Relaxed point defects in LiInF2O (Pnma)

Each is one defect in a periodic cell, named by the atoms that it adds and removes. Nearby atoms may have rearranged, and its site needn't be the most stable one. Unless it was free, the lattice is the bulk crystal's, which may come from another functional.

One interstitial H atom (F48HIn24Li24O24, charge +1), loosely relaxed in r2SCAN+rVV10:
121
Lattice="5.993 -9.8718 0 5.993 9.8718 0 0 0 12.5214" pbc="T T T"
H 7.528 6.674 0.867
O 6.752 7.265 0.933
O 6.592 -5.762 0.991
O 6.592 -2.472 0.992
O 0.622 0.808 0.981
O 6.61 0.814 0.977
O 6.587 4.136 0.978
In 5.164 5.675 1.146
In 5.277 -7.392 1.177
F 3.801 -5.751 1.229
In 5.279 -4.116 1.18
F 3.776 -2.469 1.233
F 9.924 -2.443 1.24
In 5.287 -0.824 1.168
In 11.269 -0.77 1.19
F 3.816 0.813 1.202
F 9.815 0.834 1.238
In 5.294 2.442 1.172
F 3.772 4.049 1.196
Li 8.111 -5.757 2.086
Li 8.139 -2.461 2.065
Li 8.131 0.818 2.073
Li 2.165 0.896 2.058
Li 8.125 4.093 2.081
Li 2.323 -2.326 2.365
F 8.184 -4.101 2.99
F 8.184 -0.83 2.994
F 2.113 -0.695 3.048
F 2.12 2.488 3.021
F 8.122 2.461 2.996
F 8.153 5.796 2.969
F 11.227 -0.877 3.239
F 5.119 -0.825 3.249
F 5.161 5.754 3.221
F 5.155 -7.423 3.257
F 5.132 -4.106 3.264
F 5.136 2.47 3.251
Li 5.183 -5.767 4.193
Li 5.185 -2.458 4.21
Li 5.162 0.822 4.204
Li 11.174 0.815 4.213
Li 5.167 4.103 4.208
Li 5.174 7.366 4.217
F 6.849 -2.466 5.038
F 6.845 0.816 5.034
F 6.857 4.128 5.011
F 6.863 7.4 5.007
F 6.841 -5.743 5.051
In 8.309 -4.109 5.096
In 2.303 -0.793 5.144
In 8.309 -0.826 5.095
F 0.83 0.835 5.091
In 2.305 2.474 5.111
In 8.309 2.463 5.088
In 8.335 5.753 5.083
O 3.639 -5.768 5.249
O 3.62 -2.447 5.243
O 9.629 -2.468 5.265
O 3.632 0.839 5.285
O 9.625 0.817 5.26
O 3.628 4.117 5.274
O 8.385 2.471 7.248
O 8.402 5.755 7.232
O 8.389 -4.106 7.264
O 2.41 -0.817 7.28
O 8.388 -0.825 7.259
O 2.393 2.468 7.272
In 3.721 -5.763 7.42
In 3.719 -2.469 7.423
In 9.708 -2.464 7.431
F 11.166 -0.815 7.442
In 3.731 0.832 7.445
In 9.7 0.824 7.43
In 3.704 4.114 7.438
F 5.168 5.752 7.449
F 5.173 -7.406 7.474
F 5.179 -4.111 7.456
F 5.18 -0.828 7.47
F 5.181 2.479 7.483
Li 6.84 5.72 8.237
Li 6.838 -7.402 8.329
Li 6.838 -4.115 8.317
Li 0.841 -0.789 8.269
Li 6.845 -0.831 8.32
Li 6.85 2.467 8.323
F 6.809 7.39 9.128
F 6.832 -5.755 9.27
F 6.858 -2.476 9.268
F 0.801 0.808 9.265
F 6.838 0.817 9.257
F 6.838 4.135 9.259
F 3.828 -5.755 9.52
F 3.835 -2.487 9.518
F 9.924 -2.456 9.533
F 3.83 0.813 9.538
F 9.847 0.809 9.528
F 3.854 4.111 9.529
Li 3.758 5.747 10.436
Li 3.787 -4.118 10.46
Li 3.785 -0.842 10.453
Li 9.768 -0.811 10.476
Li 3.799 2.462 10.461
Li 9.797 2.468 10.452
F 2.056 -0.89 11.242
In 6.534 7.392 11.15
In 6.648 -5.76 11.348
F 8.117 -4.111 11.328
In 6.635 -2.479 11.342
F 8.115 -0.839 11.316
In 0.669 0.821 11.34
In 6.653 0.812 11.332
F 2.121 2.459 11.299
F 8.117 2.471 11.293
In 6.644 4.097 11.328
F 8.064 5.811 11.326
O 5.338 -7.421 11.546
O 5.321 -4.122 11.546
O 5.326 -0.829 11.534
O 5.34 2.463 11.537
O 5.299 5.757 11.537
O 11.318 -0.856 11.602

One interstitial H atom (F48HIn24Li24O24, charge -1), loosely relaxed in r2SCAN+rVV10:
121
Lattice="5.993 -9.8718 0 5.993 9.8718 0 0 0 12.5214" pbc="T T T"
O 6.589 0.836 0.927
O 6.554 -5.778 1.028
O 0.58 0.818 0.999
O 6.609 4.111 0.992
O 6.603 7.409 1.005
In 5.271 -0.825 1.148
In 5.255 -7.409 1.197
F 3.78 -5.758 1.205
In 5.261 -4.103 1.178
F 3.757 -2.463 1.196
O 6.526 -2.47 1.204
In 11.268 -0.83 1.207
F 3.804 0.831 1.202
F 9.789 0.811 1.245
In 5.284 2.468 1.167
In 5.301 5.755 1.215
F 3.835 4.119 1.3
F 9.875 -2.488 1.505
Li 8.115 -5.764 2.067
Li 2.137 -2.457 2.085
Li 2.134 0.824 2.055
Li 8.1 0.832 2.053
Li 8.131 4.113 2.083
Li 8.114 -2.449 2.15
F 8.108 -4.134 3.03
F 2.129 -0.808 3.021
F 2.126 2.454 3.021
F 8.117 2.469 3.036
F 8.117 5.76 3.016
F 8.116 -0.771 3.061
F 5.102 -7.413 3.287
F 5.064 -4.145 3.283
F 5.091 -0.771 3.257
F 11.168 -0.799 3.304
F 5.154 2.468 3.258
F 5.208 5.744 3.313
Li 5.145 -2.454 4.136
Li 5.15 -5.767 4.214
Li 5.161 0.84 4.202
Li 11.149 0.827 4.234
Li 5.161 4.103 4.221
Li 5.147 7.412 4.223
F 6.803 -2.453 5.028
F 6.812 -5.774 5.072
In 8.26 -4.104 5.107
In 2.326 -0.807 5.111
In 8.258 -0.801 5.149
F 0.84 0.832 5.075
F 6.813 0.854 5.085
In 2.314 2.465 5.114
In 8.301 2.477 5.128
F 6.834 4.116 5.076
In 8.309 5.771 5.102
F 6.838 7.419 5.068
O 3.616 -5.755 5.291
O 3.634 -2.459 5.264
O 9.577 -2.452 5.285
O 3.641 0.835 5.285
O 9.605 0.827 5.301
O 3.595 4.134 5.252
O 8.355 -4.107 7.264
O 2.423 -0.802 7.26
O 8.37 -0.791 7.312
O 2.414 2.459 7.274
O 8.397 2.484 7.306
F 5.175 2.56 7.302
O 8.389 5.78 7.257
F 5.189 -7.378 7.432
In 3.739 -2.452 7.431
In 9.669 -2.455 7.446
F 11.175 -0.834 7.445
In 3.69 4.136 7.413
F 5.164 5.787 7.441
In 3.714 -5.739 7.457
F 5.179 -4.115 7.453
F 5.207 -0.839 7.491
In 3.786 0.834 7.461
In 9.722 0.835 7.456
Li 6.846 -7.437 8.319
Li 0.868 -0.813 8.318
Li 6.781 2.601 8.25
Li 6.835 5.818 8.313
Li 6.821 -4.135 8.375
Li 6.911 -0.766 8.578
F 6.328 1.055 9.104
F 6.773 -5.818 9.247
F 6.78 -2.556 9.304
F 0.846 0.807 9.265
F 6.815 4.194 9.255
F 6.815 7.432 9.275
F 3.868 -5.716 9.548
F 3.769 -2.469 9.517
F 9.884 -2.494 9.508
F 10.071 0.89 9.497
F 3.919 4.095 9.479
F 3.728 0.807 9.559
F 7.963 -0.337 10.34
Li 3.886 -4.048 10.513
Li 3.829 -0.869 10.496
Li 9.742 -0.831 10.467
Li 3.734 2.487 10.462
Li 9.773 2.48 10.458
Li 3.822 5.733 10.473
In 6.513 0.861 11.226
F 8.054 2.489 11.201
F 8.233 -4.495 11.289
F 2.118 -0.822 11.321
In 0.612 0.812 11.342
F 2.08 2.416 11.311
In 6.644 4.133 11.344
F 8.139 5.768 11.311
In 6.606 -5.78 11.353
In 6.661 7.412 11.365
In 6.964 -2.457 11.462
O 5.413 -0.893 11.533
O 5.273 2.523 11.539
O 5.292 -7.41 11.562
O 5.459 -4.033 11.56
O 11.301 -0.836 11.561
O 5.345 5.774 11.568
H 8.601 -2.022 11.933

One interstitial H atom (F48HIn24Li24O24, atomic moments summing to 0.6 μB), loosely relaxed in r2SCAN+rVV10:
121
Lattice="5.993 -9.8718 0 5.993 9.8718 0 0 0 12.5214" pbc="T T T"
O 6.606 -5.747 0.968
O 6.622 -2.455 1.023
O 0.632 0.847 0.986
O 6.606 0.84 0.972
O 6.625 4.118 0.986
O 6.63 7.418 0.995
In 5.295 -7.391 1.185
F 3.83 -5.744 1.225
In 5.298 -4.1 1.172
F 3.835 -2.454 1.232
In 5.299 -0.808 1.171
In 11.325 -0.8 1.211
F 3.83 0.837 1.225
In 5.296 2.483 1.185
In 5.333 5.766 1.211
F 9.838 0.824 1.262
F 3.845 4.141 1.262
F 9.87 -2.453 1.389
Li 8.142 -5.745 2.057
Li 2.172 -2.454 2.073
Li 2.165 0.844 2.066
Li 8.142 0.837 2.059
Li 8.158 4.12 2.067
Li 8.129 -2.454 2.152
F 8.112 -4.116 3.029
F 2.131 -0.804 3.003
F 8.112 -0.792 3.028
F 2.13 2.486 3.006
F 8.122 2.479 3.008
F 8.124 5.768 3.003
F 5.146 -7.385 3.271
F 5.139 -4.103 3.261
F 5.139 -0.805 3.261
F 11.168 -0.802 3.294
F 5.146 2.478 3.272
F 5.176 5.765 3.294
Li 5.144 -5.74 4.206
Li 5.137 -2.454 4.192
Li 5.145 0.833 4.206
Li 11.137 0.845 4.215
Li 5.145 4.118 4.215
Li 5.141 7.417 4.221
F 6.806 -5.75 5.07
In 8.264 -4.101 5.114
F 6.802 -2.454 5.051
In 2.283 -0.807 5.094
In 8.265 -0.806 5.113
F 0.818 0.841 5.064
F 6.806 0.842 5.07
In 2.286 2.479 5.096
In 8.278 2.483 5.099
F 6.812 4.124 5.064
In 8.275 5.773 5.095
F 6.813 7.419 5.065
O 3.601 -5.742 5.269
O 3.599 -2.454 5.262
O 9.58 -2.454 5.272
O 3.602 0.836 5.268
O 9.59 0.835 5.269
O 3.597 4.128 5.269
O 8.355 -4.105 7.275
O 2.366 -0.808 7.256
O 8.355 -0.804 7.275
O 2.372 2.477 7.261
O 8.365 2.489 7.263
O 8.361 5.772 7.256
F 5.153 -7.393 7.444
In 3.693 -5.742 7.435
In 3.684 -2.452 7.426
In 9.667 -2.454 7.435
In 3.691 0.832 7.434
In 9.678 0.84 7.428
F 5.152 2.483 7.446
In 3.687 4.124 7.427
F 5.151 -4.093 7.462
F 5.151 -0.813 7.462
F 11.138 -0.814 7.46
F 5.146 5.778 7.459
Li 6.81 -7.416 8.306
Li 6.811 -4.106 8.344
Li 0.821 -0.819 8.316
Li 6.807 -0.799 8.34
Li 6.808 2.502 8.309
Li 6.816 5.78 8.316
F 6.747 -5.782 9.226
F 6.76 0.871 9.23
F 6.804 -2.453 9.264
F 0.811 0.819 9.257
F 6.798 4.143 9.257
F 6.791 7.417 9.263
F 3.834 -5.736 9.528
F 3.804 -2.454 9.515
F 9.833 -2.456 9.52
F 3.839 0.827 9.526
F 9.867 0.854 9.507
F 3.868 4.108 9.506
Li 9.822 -0.79 10.436
Li 3.828 5.75 10.434
Li 3.81 -4.081 10.467
Li 3.809 -0.827 10.468
Li 3.779 2.481 10.459
Li 9.771 2.481 10.458
F 8.101 -4.224 11.134
F 8.106 -0.688 11.155
In 6.602 -5.766 11.315
F 2.121 -0.81 11.292
In 0.647 0.831 11.342
In 6.604 0.855 11.318
F 2.097 2.472 11.266
F 8.09 2.49 11.267
In 6.641 4.133 11.342
F 8.114 5.774 11.29
In 6.728 -2.453 11.36
In 6.654 7.418 11.351
O 5.307 -7.408 11.546
O 5.358 -4.073 11.538
O 5.358 -0.836 11.539
O 5.309 2.5 11.546
O 11.323 -0.817 11.564
O 5.33 5.78 11.563
H 8.745 -2.472 12.33
